Relaxed point defects in GeSc2Te4 (R-3m)

Each is one defect in a periodic cell, named by the atoms that it adds and removes. Nearby atoms may have rearranged, and its site needn't be the most stable one. Unless it was free, the lattice is the bulk crystal's, which may come from another functional.

Sc in place of one Te atom (Ge7Sc15Te27, charge -4, atomic moments summing to 0.7 μB), loosely relaxed in r2SCAN+rVV10:
49
Lattice="-10.3791 3.5954 0 -2.0758 10.7863 0 -2.0758 -1.1985 -13.6462" pbc="T T T"
Ge -4.328 2.343 -13.524
Ge -10.368 6.017 -13.513
Ge -12.499 9.64 -13.517
Ge -8.356 2.379 -13.404
Te -10.371 3.634 -11.762
Te -6.224 3.598 -11.772
Te -12.473 7.243 -11.797
Te -8.357 7.194 -11.772
Te -10.339 10.752 -11.818
Te -4.148 0.021 -11.747
Te -4.133 7.205 -11.734
Sc -6.208 1.239 -9.962
Sc -2.132 1.321 -10.001
Sc -8.348 4.825 -9.958
Sc -6.372 8.339 -10.013
Sc -12.32 11.913 -10.033
Sc -4.166 4.861 -9.922
Sc -10.376 8.381 -9.916
Te -4.157 9.583 -8.644
Te -8.296 2.403 -8.389
Te -4.157 2.43 -8.371
Te -10.413 5.993 -8.368
Te -6.257 6.003 -8.375
Te -12.44 9.599 -8.357
Te -8.308 9.604 -8.38
Sc -4.17 9.562 -5.853
Te -6.265 3.601 -4.984
Te -2.114 3.565 -4.972
Te -10.281 3.727 -4.975
Te -8.281 7.275 -5.006
Te -10.485 10.867 -5.008
Te -6.402 10.912 -5.028
Te -4.23 7.009 -4.934
Sc -10.393 8.458 -3.49
Sc -4.151 4.639 -3.359
Sc -8.239 4.921 -3.422
Sc -8.472 12.003 -3.4
Sc -2.108 1.168 -3.305
Sc -2.204 8.431 -3.328
Sc -6.234 8.459 -3.289
Ge -4.288 9.7 -1.857
Te -6.269 5.969 -1.55
Te -2.086 5.962 -1.603
Te -10.372 6.068 -1.628
Te -8.382 9.611 -1.611
Te -10.407 13.233 -1.58
Te -4.22 2.348 -1.549
Ge -4.205 7.804 -0.358
Ge -2.628 10.616 -0.313

Ge in place of one Te atom (Ge8Sc14Te27, charge -2), relaxed in r2SCAN+rVV10:
49
Lattice="-10.3791 3.5954 0 -2.0758 10.7863 0 -2.0758 -1.1985 -13.6462" pbc="T T T"
Ge -8.3 2.406 -13.567
Ge -4.21 2.417 -13.605
Ge -10.368 5.944 -13.606
Ge -12.415 9.608 -13.592
Te -4.113 -0.011 -11.894
Te -10.349 3.618 -11.88
Te -6.204 3.572 -11.885
Te -12.44 7.188 -11.902
Te -8.279 7.202 -11.906
Te -4.14 7.201 -11.896
Te -10.385 10.803 -11.878
Sc -6.205 1.212 -10.037
Sc -2.04 1.169 -10.006
Sc -8.287 4.782 -10.035
Sc -4.149 4.795 -10.022
Sc -10.342 8.42 -10.023
Sc -6.2 8.392 -10.003
Sc -12.419 11.981 -10.029
Te -8.283 2.399 -8.481
Te -4.125 2.386 -8.493
Te -10.347 6.009 -8.501
Te -6.213 5.987 -8.482
Te -12.451 9.582 -8.492
Te -8.283 9.595 -8.478
Te -4.126 9.577 -8.464
Te -6.244 3.602 -5.152
Te -2.089 3.537 -5.144
Te -10.392 3.598 -5.14
Te -8.273 7.227 -5.138
Te -4.168 7.185 -5.129
Te -10.448 10.812 -5.147
Te -6.254 10.788 -5.131
Sc -10.404 8.394 -3.661
Sc -2.099 1.12 -3.552
Sc -8.325 4.827 -3.637
Sc -4.145 4.769 -3.635
Sc -8.364 11.979 -3.636
Sc -6.181 8.431 -3.544
Sc -12.541 12.024 -3.547
Ge -4.162 9.595 -1.815
Te -4.184 2.407 -1.734
Te -10.386 6.003 -1.744
Te -6.249 5.976 -1.725
Te -2.072 5.969 -1.739
Te -8.335 9.588 -1.731
Te -10.38 13.176 -1.741
Ge -4.145 7.541 -0.303
Ge -5.936 10.603 -0.287
Ge -2.363 10.642 -0.285

Ge in place of one Te atom (Ge8Sc14Te27, charge -3, atomic moments summing to 0.6 μB), relaxed in r2SCAN+rVV10:
49
Lattice="-10.3791 3.5954 0 -2.0758 10.7863 0 -2.0758 -1.1985 -13.6462" pbc="T T T"
Ge -8.298 2.395 -13.556
Ge -4.202 2.421 -13.619
Ge -10.355 5.941 -13.6
Ge -12.419 9.614 -13.583
Te -4.116 -0.014 -11.889
Te -10.351 3.616 -11.876
Te -6.204 3.577 -11.882
Te -12.443 7.183 -11.89
Te -8.273 7.209 -11.898
Te -4.133 7.194 -11.865
Te -10.381 10.791 -11.872
Sc -6.201 1.215 -10.04
Sc -2.051 1.168 -10.012
Sc -8.287 4.785 -10.042
Sc -4.145 4.812 -10.019
Sc -10.336 8.413 -10.018
Sc -6.197 8.391 -10.006
Sc -12.431 11.968 -10.032
Te -8.281 2.397 -8.485
Te -4.122 2.387 -8.494
Te -10.347 5.999 -8.502
Te -6.216 5.983 -8.477
Te -12.435 9.575 -8.48
Te -8.278 9.597 -8.474
Te -4.123 9.579 -8.459
Te -2.097 3.538 -5.141
Te -10.396 3.6 -5.139
Te -6.243 3.599 -5.144
Te -8.27 7.23 -5.137
Te -4.17 7.185 -5.133
Te -10.447 10.824 -5.148
Te -6.261 10.79 -5.131
Sc -10.397 8.391 -3.667
Sc -8.32 4.821 -3.633
Sc -4.139 4.774 -3.629
Sc -8.351 11.97 -3.626
Sc -2.092 1.109 -3.537
Sc -6.163 8.431 -3.524
Sc -12.534 12.025 -3.539
Ge -4.174 9.611 -1.851
Te -4.185 2.416 -1.726
Te -6.274 5.945 -1.72
Te -10.378 6.045 -1.743
Te -2.072 5.97 -1.737
Te -8.344 9.575 -1.725
Te -10.384 13.168 -1.731
Ge -4.152 7.565 -0.365
Ge -5.952 10.608 -0.322
Ge -2.392 10.641 -0.336

Ge in place of one Sc atom (Ge8Sc13Te28, charge -1), relaxed in r2SCAN+rVV10:
49
Lattice="-10.3791 3.5954 0 -2.0758 10.7863 0 -2.0758 -1.1985 -13.6462" pbc="T T T"
Ge -4.141 2.296 -13.592
Ge -10.285 6.049 -13.589
Ge -6.208 6.011 -13.637
Ge -12.561 9.632 -13.592
Ge -8.298 9.557 -13.638
Ge -4.182 9.597 -13.634
Te -4.131 0.025 -11.927
Te -10.367 3.588 -11.919
Te -6.218 3.599 -11.914
Te -12.436 7.209 -11.909
Te -8.291 7.178 -11.916
Te -4.122 7.182 -11.922
Te -10.36 10.791 -11.917
Sc -6.202 1.202 -10.02
Sc -2.057 1.215 -10.022
Sc -8.286 4.775 -10.018
Sc -4.122 4.805 -10.013
Sc -10.36 8.381 -10.014
Sc -12.412 11.991 -10.009
Ge -6.212 8.383 -9.791
Te -8.272 2.39 -8.471
Te -4.136 2.405 -8.491
Te -10.358 5.979 -8.489
Te -6.221 5.984 -8.465
Te -12.432 9.589 -8.486
Te -8.286 9.585 -8.466
Te -4.122 9.599 -8.485
Te -10.391 3.578 -5.181
Te -6.248 3.594 -5.16
Te -2.1 3.604 -5.189
Te -8.334 7.184 -5.187
Te -4.187 7.194 -5.185
Te -10.393 10.784 -5.189
Te -6.24 10.79 -5.179
Sc -2.078 1.209 -3.663
Sc -10.406 8.389 -3.653
Sc -6.278 8.392 -3.659
Sc -12.483 11.955 -3.655
Sc -8.342 4.791 -3.647
Sc -4.171 4.804 -3.647
Sc -8.322 11.971 -3.649
Te -4.164 2.396 -1.757
Te -10.414 5.989 -1.773
Te -6.259 5.984 -1.766
Te -2.089 5.997 -1.775
Te -8.31 9.567 -1.776
Te -4.163 9.582 -1.759
Te -10.391 13.173 -1.761
Ge -6.227 3.588 -0.046

Sc in place of one Ge atom (Ge15Sc33Te64, charge +1), relaxed in r2SCAN+rVV10:
112
Lattice="-16.6066 0 0 -8.3033 -14.3818 0 -8.3033 4.7939 13.6462" pbc="T T T"
Ge -12.521 -14.376 0
Ge -22.802 -10.734 0.001
Ge -12.456 -7.191 0
Ge -8.303 -7.184 0.005
Ge -4.153 -7.191 0
Ge -14.506 -3.652 0.005
Ge -10.375 -3.602 0.006
Ge -6.236 -3.6 0.004
Ge -2.109 -3.647 -0.001
Ge -12.394 -0.006 0.001
Ge -8.304 0 0
Sc -0.001 0 0
Te -22.842 -13.202 1.697
Te -18.682 -13.192 1.732
Te -14.528 -13.19 1.731
Te -10.367 -13.2 1.693
Te -20.76 -9.597 1.728
Te -16.605 -9.596 1.733
Te -12.452 -9.596 1.729
Te -8.302 -9.592 1.729
Te -18.683 -5.999 1.727
Te -14.528 -6.001 1.728
Te -10.377 -6.002 1.729
Te -6.227 -6 1.728
Te -16.605 -2.388 1.696
Te -12.448 -2.411 1.731
Te -8.303 -2.408 1.727
Te -4.155 -2.408 1.728
Sc -24.899 -11.979 3.647
Sc -12.437 -11.988 3.649
Sc -18.675 -1.197 3.648
Sc -20.755 -11.989 3.652
Sc -16.6 -11.984 3.657
Sc -22.828 -8.378 3.657
Sc -18.67 -8.389 3.658
Sc -14.521 -8.392 3.659
Sc -10.364 -8.381 3.658
Sc -20.756 -4.788 3.654
Sc -16.597 -4.784 3.652
Sc -12.438 -4.793 3.659
Sc -8.293 -4.792 3.659
Sc -14.52 -1.2 3.651
Sc -10.367 -1.206 3.659
Sc -6.221 -1.205 3.656
Te -26.975 -10.79 5.163
Te -22.825 -10.789 5.162
Te -18.681 -10.791 5.161
Te -14.512 -10.796 5.16
Te -24.899 -7.192 5.175
Te -20.743 -7.191 5.162
Te -16.596 -7.187 5.156
Te -12.449 -7.197 5.167
Te -22.825 -3.599 5.173
Te -18.672 -3.595 5.165
Te -14.523 -3.598 5.165
Te -10.368 -3.602 5.175
Te -20.748 -0.002 5.164
Te -16.595 -0.001 5.158
Te -12.45 -0.005 5.164
Te -8.292 -0.001 5.165
Te -24.924 -9.587 8.483
Te -20.767 -9.583 8.483
Te -16.621 -9.588 8.489
Te -12.468 -9.585 8.484
Te -22.848 -5.986 8.473
Te -18.692 -5.989 8.483
Te -14.544 -5.994 8.482
Te -10.39 -5.99 8.475
Te -20.768 -2.392 8.481
Te -16.619 -2.402 8.491
Te -12.472 -2.396 8.485
Te -8.317 -2.396 8.473
Te -18.704 1.207 8.488
Te -14.535 1.204 8.487
Te -10.39 1.2 8.485
Te -6.243 1.202 8.483
Sc -26.995 -8.383 9.992
Sc -22.849 -8.382 9.989
Sc -18.695 -8.387 9.996
Sc -14.541 -8.391 9.999
Sc -24.923 -4.796 9.988
Sc -20.778 -4.795 9.989
Sc -16.618 -4.804 9.995
Sc -12.461 -4.8 9.993
Sc -22.852 -1.207 9.989
Sc -18.696 -1.197 9.988
Sc -14.546 -1.199 9.989
Sc -10.388 -1.21 9.991
Sc -20.78 2.399 9.998
Sc -16.617 2.395 9.991
Sc -12.46 2.401 9.995
Sc -8.318 2.39 10
Te -29.06 -7.18 11.918
Te -24.914 -7.18 11.919
Te -20.768 -7.178 11.916
Te -26.99 -3.588 11.918
Te -22.839 -3.586 11.917
Te -18.688 -3.588 11.919
Te -14.533 -3.589 11.92
Te -24.914 0.003 11.918
Te -20.765 0.007 11.918
Te -16.611 0.008 11.914
Te -12.456 0.009 11.919
Te -18.687 3.603 11.916
Te -14.533 3.605 11.915
Te -10.373 3.614 11.95
Te -16.61 -7.2 11.951
Te -22.849 3.612 11.955
Ge -26.981 -5.988 13.642
Ge -22.842 -5.985 13.64
Ge -18.713 -5.937 13.643
Ge -24.913 -2.405 13.641

One Ge vacancy (Ge15Sc32Te64, charge -2), relaxed in r2SCAN+rVV10:
111
Lattice="-16.6066 0 0 -8.3033 -14.3818 0 -8.3033 4.7939 13.6462" pbc="T T T"
Ge -20.857 -14.38 0.001
Ge -16.606 -14.38 0
Ge -12.354 -14.38 -0.001
Ge -10.329 -10.875 0.001
Ge -18.697 -10.792 0.018
Ge -14.517 -10.793 0.016
Ge -16.604 -7.174 0.022
Ge -12.455 -7.19 -0.001
Ge -4.151 -7.19 0
Ge -18.626 -3.502 0.002
Te -22.816 -13.176 1.744
Te -18.674 -13.19 1.726
Te -14.531 -13.189 1.727
Te -10.393 -13.179 1.741
Te -20.758 -9.59 1.724
Te -16.603 -9.596 1.727
Te -12.451 -9.591 1.726
Te -8.302 -9.592 1.723
Te -18.686 -6.003 1.725
Te -14.523 -6.004 1.726
Te -10.376 -6 1.722
Te -6.225 -5.997 1.722
Te -16.604 -2.425 1.743
Te -12.454 -2.404 1.722
Te -8.3 -2.402 1.722
Te -4.149 -2.401 1.723
Sc -24.912 -11.98 3.627
Sc -20.785 -11.996 3.614
Sc -16.607 -11.979 3.642
Sc -12.43 -11.994 3.62
Sc -22.826 -8.379 3.632
Sc -18.686 -8.386 3.639
Sc -14.529 -8.386 3.641
Sc -10.389 -8.382 3.634
Sc -20.752 -4.792 3.631
Sc -16.606 -4.767 3.619
Sc -12.46 -4.797 3.632
Sc -8.302 -4.785 3.624
Sc -18.675 -1.186 3.625
Sc -14.54 -1.188 3.622
Sc -10.375 -1.183 3.63
Sc -6.231 -1.182 3.633
Te -18.692 -10.79 5.143
Te -14.523 -10.79 5.146
Te -24.909 -7.189 5.141
Te -16.607 -7.187 5.143
Te -22.831 -3.592 5.141
Te -10.379 -3.594 5.139
Te -26.977 -10.774 5.16
Te -22.841 -10.774 5.156
Te -20.761 -7.187 5.156
Te -12.451 -7.188 5.16
Te -18.691 -3.592 5.158
Te -14.518 -3.592 5.157
Te -20.762 -0.013 5.161
Te -16.605 0.005 5.16
Te -12.451 -0.014 5.157
Te -8.304 -0.004 5.158
Te -24.909 -9.58 8.487
Te -20.76 -9.569 8.489
Te -16.606 -9.588 8.486
Te -12.452 -9.574 8.483
Te -22.831 -5.99 8.506
Te -18.693 -5.992 8.489
Te -14.52 -5.992 8.49
Te -10.382 -5.992 8.504
Te -20.76 -2.396 8.487
Te -16.604 -2.396 8.504
Te -12.451 -2.397 8.489
Te -8.303 -2.393 8.504
Te -18.688 1.206 8.498
Te -14.521 1.208 8.5
Te -10.371 1.191 8.49
Te -6.234 1.192 8.484
Sc -26.983 -8.404 10.01
Sc -22.836 -8.401 10.014
Sc -18.671 -8.396 10.024
Sc -14.536 -8.399 10.02
Sc -24.909 -4.799 10.02
Sc -20.75 -4.787 10.014
Sc -16.605 -4.818 10.028
Sc -12.46 -4.792 10.015
Sc -22.823 -1.199 10.011
Sc -18.682 -1.196 10.005
Sc -14.526 -1.195 10.007
Sc -10.386 -1.203 10.013
Sc -20.78 2.409 10.024
Sc -16.605 2.394 10.003
Sc -12.429 2.413 10.031
Sc -8.3 2.397 10.019
Te -29.062 -7.184 11.923
Te -24.912 -7.182 11.922
Te -20.757 -7.18 11.923
Te -16.607 -7.161 11.903
Te -26.986 -3.586 11.924
Te -22.836 -3.584 11.923
Te -18.688 -3.58 11.92
Te -14.526 -3.581 11.921
Te -24.91 0.008 11.923
Te -20.761 0.007 11.919
Te -16.608 0.011 11.92
Te -12.453 0.007 11.922
Te -22.816 3.593 11.901
Te -18.678 3.606 11.919
Te -14.539 3.608 11.919
Te -10.395 3.592 11.902
Ge -14.586 -6.083 13.644
Ge -16.607 -2.411 13.626
Ge -18.695 1.208 13.629
Ge -14.516 1.208 13.625
Ge -22.884 1.293 13.643
